Relaxed surfaces of In5AlGa2As8 (I-4m2)

Miller indices refer to the conventional cell with roughly a = 8.4 Å, c = 11.9 Å. A slab's termination, or an adsorbate's site, needn't be the most stable one. Unless it was free, the lattice is the bulk crystal's, which may come from another functional.

A (112) slab (3 Al, 24 As, 6 Ga and 15 In atoms), relaxed in r2SCAN with the first 16 atoms held:
48
Lattice="8.4103 0 0 0 11.8787 0 0 0 25.0268" pbc="T T F"
As 4.134 1.485 11.375
As 0.102 1.546 11.461
Ga 2.116 2.97 11.46
In 6.317 2.97 11.469
As 0.103 7.424 11.55
As 4.135 7.486 11.464
Ga 2.121 8.909 11.465
In 6.331 8.909 11.455
As 2.037 4.455 13.478
As 2.125 10.332 13.479
In 0.022 0 13.565
In 4.227 0.01 13.565
Al 0.022 5.939 13.565
In 4.227 5.93 13.565
As 6.417 4.455 13.652
As 6.328 10.332 13.651
As 8.291 1.349 6.94
As 4.342 7.367 6.952
As 8.292 7.415 7.021
As 4.326 1.212 7.175
In 2.103 2.5 7.697
In 2.138 8.578 7.67
Ga 6.316 2.494 7.784
Ga 6.286 8.584 7.767
In 4.212 6.004 9.242
In 0.019 0.044 9.262
Al 4.206 0.026 9.34
As 6.318 4.423 9.265
In 0.014 6.007 9.281
As 6.228 10.457 9.328
As 2.113 4.425 9.444
As 2.202 10.439 9.494
As 8.35 7.445 15.558
As 4.32 1.553 15.723
As 8.355 1.598 15.669
Ga 6.344 3.023 15.731
As 4.32 7.494 15.685
Ga 6.332 8.925 15.7
In 2.127 8.95 15.744
In 2.131 3.062 15.774
Al 4.268 11.48 17.187
In 8.401 5.533 17.336
In 8.4 11.492 17.339
In 4.274 5.537 17.388
As 6.214 10.15 17.847
As 6.342 4.082 17.964
As 2.255 10.366 17.988
As 2.126 4.307 18.135

A (001) slab (2 Al, 16 As, 4 Ga and 10 In atoms), relaxed in r2SCAN:
32
Lattice="8.3995 0 0 0 8.3995 0 0 0 26.2492" pbc="T T F"
In 2.135 2.211 8.352
In 6.265 6.188 8.352
As 8.053 2.245 8.504
As 0.347 6.155 8.504
As 4.577 2.104 8.772
As 3.822 6.296 8.772
In 0 0 10.018
Ga 0 4.2 10.087
Ga 4.2 0 10.198
Al 4.2 4.2 10.188
As 2.079 4.176 11.514
As 6.321 4.223 11.514
As 2.146 0.021 11.578
As 6.253 8.378 11.578
In 6.32 2.119 13.093
In 2.079 6.281 13.093
In 2.081 2.12 13.156
In 6.319 6.279 13.156
As 4.221 2.054 14.671
As 8.376 2.121 14.736
As 0.023 6.278 14.736
As 4.178 6.346 14.671
Al 0 0 16.061
Ga 4.2 0 16.051
Ga 0 4.2 16.162
In 4.2 4.2 16.231
As 2.096 0.378 17.477
As 6.304 8.022 17.477
As 1.955 3.853 17.745
As 6.444 4.547 17.745
In 6.411 2.065 17.897
In 1.989 6.334 17.897

A (100) slab (3 Al, 24 As, 6 Ga and 15 In atoms), relaxed in r2SCAN with the first 16 atoms held:
48
Lattice="8.3995 0 0 0 11.9092 0 0 0 24.9265" pbc="T T F"
Ga 0 0.004 11.37
Al 4.2 0 11.37
As 2.013 4.526 11.37
As 6.387 4.526 11.37
Ga 0 5.951 11.37
In 4.2 5.955 11.37
As 2.1 10.544 11.37
As 6.299 10.544 11.37
As 0 1.429 13.383
As 4.2 1.365 13.469
In 2.107 2.977 13.476
In 6.293 2.977 13.476
As 0 7.32 13.47
In 2.093 8.932 13.463
In 6.306 8.932 13.463
As 4.2 7.383 13.557
As 2.232 10.325 6.845
As 6.167 10.325 6.845
As 2.096 4.474 6.966
As 6.304 4.474 6.966
In 0 11.505 7.524
Al 0 5.564 7.721
Ga 4.2 5.571 7.665
Ga 4.2 11.506 7.665
In 2.095 3.01 9.188
In 6.305 3.01 9.188
As 4.2 7.448 9.204
In 2.095 9.012 9.167
In 6.305 9.012 9.167
As 4.2 1.4 9.323
As 0 7.393 9.332
As 0 1.439 9.36
As 2.099 4.627 15.548
As 6.3 4.627 15.548
Ga 4.2 0.048 15.605
Al 0 5.992 15.587
Ga 4.2 5.988 15.626
As 2.187 10.511 15.594
As 6.212 10.511 15.594
In 0 0.078 15.69
In 2.108 2.643 17.232
In 6.292 2.643 17.232
In 2.14 8.467 17.191
In 6.259 8.467 17.191
As 4.2 1.209 17.783
As 0 7.132 17.767
As 4.2 7.049 17.86
As 0 1.369 18.02

A (213) slab (4 Al, 32 As, 8 Ga and 20 In atoms), relaxed in r2SCAN with the first 27 atoms held:
64
Lattice="8.4103 0 0 4.1944 18.3075 0 0 0 24.3351" pbc="T T F"
As 8.33 1.022 10.012
As 4.298 0.942 10.081
As 6.307 10.036 10.066
In 2.115 2.409 10.331
Ga 6.316 2.407 10.34
In 4.205 11.57 10.339
In 8.41 11.561 10.337
As 8.329 6.762 11.276
As 10.425 15.917 11.276
As 4.296 6.803 11.373
As 6.395 15.877 11.445
In 2.101 8.186 11.708
Ga 6.31 8.188 11.699
In 4.205 17.332 11.699
Al 8.41 17.342 11.702
As 6.32 3.329 12.627
As 8.33 12.583 12.74
As 2.112 3.29 12.794
As 4.298 12.503 12.809
In 4.216 4.815 13.066
In 8.421 4.824 13.068
Ga 6.316 13.968 13.068
In 10.525 13.97 13.059
As 4.134 0.016 14.004
As 6.231 9.17 14.004
As 0.102 0.057 14.102
As 2.201 9.13 14.173
As 4.064 7.531 7.038
As 6.299 16.681 6.975
As 10.504 16.423 7.088
As 8.521 7.323 7.244
In 6.296 8.425 7.98
In 4.156 17.668 7.965
In 8.439 17.653 7.979
Ga 2.091 8.407 8.105
As 1.994 4.229 8.523
As 8.504 13.341 8.452
As 4.101 13.375 8.484
As 6.411 4.103 8.595
In 4.222 5.548 8.871
In 6.314 14.74 8.858
Ga 10.493 14.7 8.911
Al 8.393 5.535 8.996
As 10.516 10.059 9.948
Ga 2.121 1.466 14.473
In 6.317 1.487 14.495
Al 4.229 10.614 14.474
In 8.413 10.623 14.518
Ga 2.145 7.087 15.388
In 8.414 16.185 15.395
In 6.316 7.093 15.462
As 6.313 14.72 15.523
In 4.234 16.228 15.478
As 4.123 5.766 15.712
As 8.539 5.76 15.719
As 10.535 14.766 15.769
Al 8.476 3.471 16.603
Ga 10.528 12.5 16.692
In 4.179 3.383 16.785
In 6.33 12.442 16.792
As 1.983 2.021 16.915
As 4.096 11.119 16.919
As 6.47 2.221 17.095
As 8.565 11.187 17.17
